Relaxed structures from a DFT study of Cl on C's site in SiC (P63mc); 4H polytype

They can include metastable forms, forms that only their symmetry keeps from distorting, and reference structures, such as a clean host or a free molecule. Many lattices were held, and may come from another functional. Learned potentials proposed many of the starting structures, and made any amorphous part.

A supercell with the defect (47 C, 1 Cl and 48 Si atoms, charge -1), relaxed in r2SCAN:
96
Lattice="9.2337 5.3311 0 -9.2337 5.3311 0 0 5.3311 10.0772" pbc="T T T"
Si 1.543 2.668 0.01
Si -6.176 5.292 0.035
Si 3.041 5.328 0.009
Si -3.093 5.366 0.005
Si 0.011 5.372 0.005
Si -4.651 7.973 0
Si -1.537 7.994 0.009
Si 1.569 8.037 0.026
Si 4.612 8.001 0.014
Si -1.539 2.971 0.103
Si 5.89 5.178 0.113
Si 0.569 10.336 0.249
C -1.543 2.674 1.902
C 1.538 2.663 1.895
C -6.116 5.347 1.919
C -3.074 5.338 1.887
C 0 5.336 1.888
C 3.074 5.324 1.895
C 6.136 5.323 1.918
C -4.631 8.001 1.879
C -1.537 7.997 1.89
C 1.555 7.962 1.904
C 4.616 7.997 1.898
C -0.018 10.673 1.959
Si 0.002 1.774 2.534
Si 1.535 4.446 2.533
Si 4.588 4.426 2.545
Si -4.604 4.452 2.543
Si -1.539 4.463 2.528
Si -6.148 7.102 2.538
Si -3.093 7.115 2.511
Si 0.02 7.11 2.524
Si 3.077 7.094 2.538
Si 6.146 7.111 2.534
Si -1.535 9.772 2.541
Si 1.569 9.758 2.483
C -1.537 4.406 4.385
C 1.533 4.445 4.41
C -6.162 7.109 4.426
C -3.116 7.127 4.371
C 0.035 7.128 4.384
C 3.089 7.104 4.426
C 6.157 7.098 4.416
C -4.625 9.77 4.426
C -1.54 9.762 4.415
C 1.557 9.769 4.413
C 4.633 9.77 4.418
C 0.002 12.437 4.421
Si 3.066 5.332 5.045
Si -3.026 5.365 5.036
Si -0.044 5.364 5.035
Si -1.541 7.93 5.034
Si -7.699 8.005 5.042
Si -4.621 7.991 5.033
Si 1.546 8.004 5.027
Si 4.623 8.001 5.042
Si 7.696 7.991 5.029
Si 0.008 10.649 5.027
Si -3.073 10.65 5.04
Si 3.087 10.658 5.036
Si -1.541 6.221 6.831
C 0.059 5.299 6.931
C -4.606 7.99 6.927
C 1.533 7.998 6.924
C 4.611 7.99 6.932
C -1.537 8.069 6.934
C 6.094 10.626 6.934
C -6.153 10.659 6.929
C -3.083 10.669 6.928
C 0.003 10.672 6.923
C 3.072 10.663 6.929
C -1.545 13.333 6.922
C 1.543 13.329 6.929
Si -0.001 8.902 7.548
Si 1.541 6.219 7.556
Si -6.148 8.883 7.551
Si -3.074 8.899 7.551
Si 3.071 8.889 7.554
Si 6.141 8.883 7.552
Si -4.623 11.549 7.557
Si 4.607 11.54 7.552
Si -1.54 11.553 7.551
Si 1.538 11.557 7.553
Si 0.003 14.218 7.556
C 1.577 6.265 9.433
C -6.116 8.869 9.429
C -0.018 14.164 9.431
Cl -1.548 6.221 9.461
C -3.101 8.914 9.457
C 0.018 8.912 9.456
C 3.068 8.892 9.45
C 6.143 8.861 9.458
C -4.628 11.549 9.454
C -1.543 11.557 9.451
C 1.539 11.564 9.453
C 4.584 11.557 9.462

A supercell with the defect (47 C, 1 Cl and 48 Si atoms, charge -1), relaxed in HSE06:
96
Lattice="9.2337 5.3311 0 -9.2337 5.3311 0 0 5.3311 10.0772" pbc="T T T"
Si 1.544 2.668 0.009
Si -6.174 5.294 0.033
Si 3.041 5.328 0.008
Si -3.093 5.367 0.005
Si 0.011 5.372 0.004
Si -4.651 7.973 -0.001
Si -1.536 7.993 0.009
Si 1.568 8.035 0.024
Si 4.611 8.002 0.014
Si -1.539 2.97 0.102
Si 5.89 5.179 0.113
Si 0.57 10.335 0.25
C -1.543 2.675 1.903
C 1.538 2.663 1.895
C -6.117 5.347 1.919
C -3.074 5.337 1.887
C -0.001 5.335 1.888
C 3.074 5.324 1.894
C 6.135 5.323 1.919
C -4.63 8.002 1.878
C -1.537 7.997 1.891
C 1.555 7.963 1.904
C 4.616 7.998 1.898
C -0.017 10.672 1.961
Si 0.003 1.774 2.535
Si 1.535 4.446 2.532
Si 4.588 4.426 2.546
Si -4.605 4.452 2.542
Si -1.539 4.464 2.531
Si -6.148 7.103 2.537
Si -3.093 7.115 2.511
Si 0.02 7.11 2.524
Si 3.076 7.094 2.538
Si 6.145 7.112 2.534
Si -1.535 9.772 2.54
Si 1.569 9.758 2.486
C -1.537 4.407 4.387
C 1.534 4.445 4.409
C -6.162 7.108 4.426
C -3.115 7.126 4.372
C 0.035 7.127 4.386
C 3.089 7.103 4.426
C 6.157 7.097 4.416
C -4.625 9.77 4.427
C -1.54 9.762 4.414
C 1.557 9.768 4.414
C 4.633 9.769 4.417
C 0.002 12.437 4.421
Si 3.066 5.331 5.044
Si -3.028 5.364 5.035
Si -0.041 5.362 5.034
Si -1.541 7.933 5.033
Si -7.699 8.005 5.041
Si -4.621 7.991 5.033
Si 1.547 8.004 5.027
Si 4.623 8.001 5.041
Si 7.696 7.991 5.03
Si 0.008 10.649 5.026
Si -3.073 10.65 5.039
Si 3.088 10.657 5.036
Si -1.542 6.222 6.831
C 0.059 5.299 6.93
C -4.607 7.991 6.927
C 1.534 7.998 6.925
C 4.61 7.99 6.932
C -1.537 8.07 6.933
C 6.093 10.625 6.933
C -6.153 10.659 6.929
C -3.083 10.67 6.928
C 0.003 10.673 6.923
C 3.072 10.663 6.929
C -1.545 13.332 6.923
C 1.543 13.329 6.928
Si -0.001 8.903 7.548
Si 1.541 6.219 7.556
Si -6.149 8.883 7.551
Si -3.074 8.9 7.55
Si 3.072 8.889 7.553
Si 6.141 8.883 7.552
Si -4.623 11.549 7.557
Si 4.607 11.541 7.551
Si -1.54 11.553 7.551
Si 1.538 11.557 7.553
Si 0.003 14.218 7.555
C 1.579 6.265 9.434
C -6.118 8.87 9.429
C -0.017 14.163 9.431
Cl -1.55 6.223 9.464
C -3.101 8.914 9.457
C 0.017 8.913 9.456
C 3.069 8.892 9.45
C 6.143 8.862 9.458
C -4.627 11.55 9.454
C -1.543 11.556 9.451
C 1.54 11.563 9.453
C 4.583 11.558 9.462

A supercell with the defect (47 C, 1 Cl and 48 Si atoms, charge -1), relaxed in PBEsol:
96
Lattice="9.2337 5.3311 0 -9.2337 5.3311 0 0 5.3311 10.0772" pbc="T T T"
Si 1.55 2.673 0.015
Si 4.595 2.658 0.006
Si -6.126 5.317 0.011
Si 3.059 5.318 0.016
Si -3.075 5.357 0.014
Si 0.006 5.356 0.014
Si -1.538 7.986 0.013
Si 1.571 7.987 0.002
Si 4.611 8.002 0.014
Si 0.319 10.479 0.136
Si -1.529 3.103 0.151
Si 5.787 5.107 0.159
C -1.539 2.663 1.924
C 1.54 2.663 1.899
C -6.146 5.331 1.895
C -3.086 5.34 1.895
C 0.01 5.342 1.896
C 3.068 5.332 1.899
C 6.149 5.327 1.937
C -4.63 7.99 1.885
C -1.538 7.995 1.895
C 1.551 7.994 1.881
C 4.621 7.993 1.896
C 0.016 10.653 1.928
Si 0.004 1.772 2.533
Si -4.61 4.447 2.532
Si 1.54 4.45 2.533
Si 4.59 4.427 2.528
Si -1.539 4.464 2.515
Si -6.15 7.097 2.535
Si -3.095 7.109 2.518
Si 0.02 7.113 2.524
Si 3.076 7.098 2.529
Si 6.157 7.106 2.539
Si -1.533 9.773 2.537
Si 1.569 9.757 2.535
C -1.535 4.414 4.39
C 1.538 4.437 4.412
C -6.159 7.1 4.422
C -3.105 7.123 4.385
C 0.034 7.123 4.39
C 3.085 7.102 4.419
C 6.156 7.099 4.422
C -4.623 9.765 4.422
C -1.532 9.766 4.412
C 1.554 9.767 4.424
C 4.627 9.766 4.41
C 0.005 12.431 4.418
Si 3.072 5.327 5.04
Si -3.039 5.354 5.029
Si -0.03 5.352 5.03
Si -1.537 7.947 5.033
Si -7.695 7.997 5.04
Si -4.619 7.991 5.034
Si 1.547 7.991 5.034
Si 4.621 7.997 5.039
Si 7.698 7.994 5.026
Si -3.075 10.651 5.037
Si 0.005 10.653 5.037
Si 3.092 10.659 5.042
C 0.063 5.297 6.93
Si -1.538 6.22 6.863
C -4.609 7.991 6.929
C 1.539 7.992 6.928
C 4.614 7.99 6.928
C -1.532 8.067 6.934
C 6.099 10.624 6.929
C -6.148 10.658 6.928
C -3.078 10.667 6.925
C 0.007 10.669 6.925
C 3.076 10.659 6.929
C -1.536 13.331 6.922
C 1.548 13.323 6.93
Si -4.616 11.55 7.549
Si 1.542 11.55 7.55
Si 0.012 14.214 7.549
Si 1.55 6.211 7.55
Si -6.15 8.885 7.553
Si -3.074 8.898 7.553
Si 0.006 8.901 7.554
Si 3.078 8.887 7.556
Si 6.147 8.878 7.551
Si -1.537 11.549 7.551
Si 4.611 11.541 7.553
C 6.158 8.835 9.445
C -6.144 8.886 9.447
C -3.116 8.908 9.447
C 0.051 8.915 9.446
C 3.069 8.885 9.446
C -4.619 11.555 9.449
C -1.536 11.56 9.448
C 1.54 11.557 9.449
C 0.005 14.18 9.449
Cl -1.548 6.226 9.475
C 1.576 6.236 9.452
C 4.584 11.573 9.451

A supercell with the defect (47 C, 1 Cl and 48 Si atoms, charge -1), relaxed in RPBE:
96
Lattice="9.2337 5.3311 0 -9.2337 5.3311 0 0 5.3311 10.0772" pbc="T T T"
Si 1.55 2.672 0.015
Si 4.596 2.66 0.006
Si -6.126 5.317 0.011
Si 3.061 5.317 0.017
Si -3.073 5.356 0.015
Si 0.005 5.354 0.014
Si -1.537 7.986 0.013
Si 1.572 7.986 0.002
Si 4.611 8.002 0.014
Si 0.313 10.483 0.133
Si -1.53 3.113 0.155
Si 5.775 5.1 0.165
C -1.538 2.659 1.924
C 1.54 2.663 1.899
C -6.146 5.33 1.895
C -3.086 5.341 1.896
C 0.012 5.343 1.896
C 3.066 5.333 1.901
C 6.151 5.327 1.939
C -4.63 7.989 1.885
C -1.537 7.995 1.894
C 1.553 7.994 1.881
C 4.621 7.993 1.897
C 0.017 10.652 1.927
Si 0.004 1.772 2.533
Si -4.609 4.447 2.534
Si 1.54 4.45 2.535
Si 4.59 4.427 2.526
Si -1.538 4.463 2.51
Si -6.15 7.097 2.535
Si -3.095 7.11 2.518
Si 0.021 7.113 2.523
Si 3.076 7.098 2.53
Si 6.158 7.105 2.54
Si -1.532 9.771 2.539
Si 1.57 9.757 2.535
C -1.535 4.411 4.384
C 1.535 4.438 4.414
C -6.16 7.101 4.422
C -3.108 7.126 4.382
C 0.037 7.125 4.387
C 3.086 7.103 4.419
C 6.155 7.099 4.422
C -4.624 9.766 4.421
C -1.532 9.763 4.413
C 1.554 9.768 4.424
C 4.629 9.768 4.412
C 0.005 12.43 4.418
Si 3.071 5.328 5.039
Si -3.033 5.358 5.031
Si -0.036 5.355 5.031
Si -1.537 7.941 5.036
Si -7.696 7.998 5.04
Si -4.62 7.993 5.032
Si 1.548 7.992 5.033
Si 4.622 7.998 5.04
Si 7.698 7.994 5.025
Si -3.076 10.651 5.036
Si 0.004 10.652 5.037
Si 3.093 10.659 5.042
C 0.064 5.296 6.933
Si -1.538 6.221 6.853
C -4.609 7.992 6.928
C 1.539 7.992 6.927
C 4.614 7.99 6.929
C -1.532 8.069 6.938
C 6.098 10.624 6.932
C -6.147 10.658 6.928
C -3.078 10.667 6.925
C 0.007 10.669 6.925
C 3.076 10.659 6.929
C -1.535 13.332 6.921
C 1.548 13.323 6.93
Si 0.012 14.214 7.549
Si 1.55 6.211 7.551
Si -6.15 8.885 7.553
Si -3.075 8.897 7.552
Si 0.006 8.9 7.553
Si 3.078 8.886 7.556
Si 6.147 8.879 7.551
Si -4.615 11.55 7.55
Si 4.612 11.542 7.553
Si -1.537 11.55 7.551
Si 1.542 11.55 7.551
C 6.16 8.834 9.443
C -6.144 8.886 9.447
C -3.117 8.907 9.445
C 0.052 8.913 9.445
C 3.068 8.884 9.445
C -1.535 11.561 9.447
C 0.006 14.18 9.449
Cl -1.546 6.222 9.475
C 1.576 6.235 9.453
C -4.617 11.555 9.45
C 1.541 11.556 9.45
C 4.584 11.575 9.45
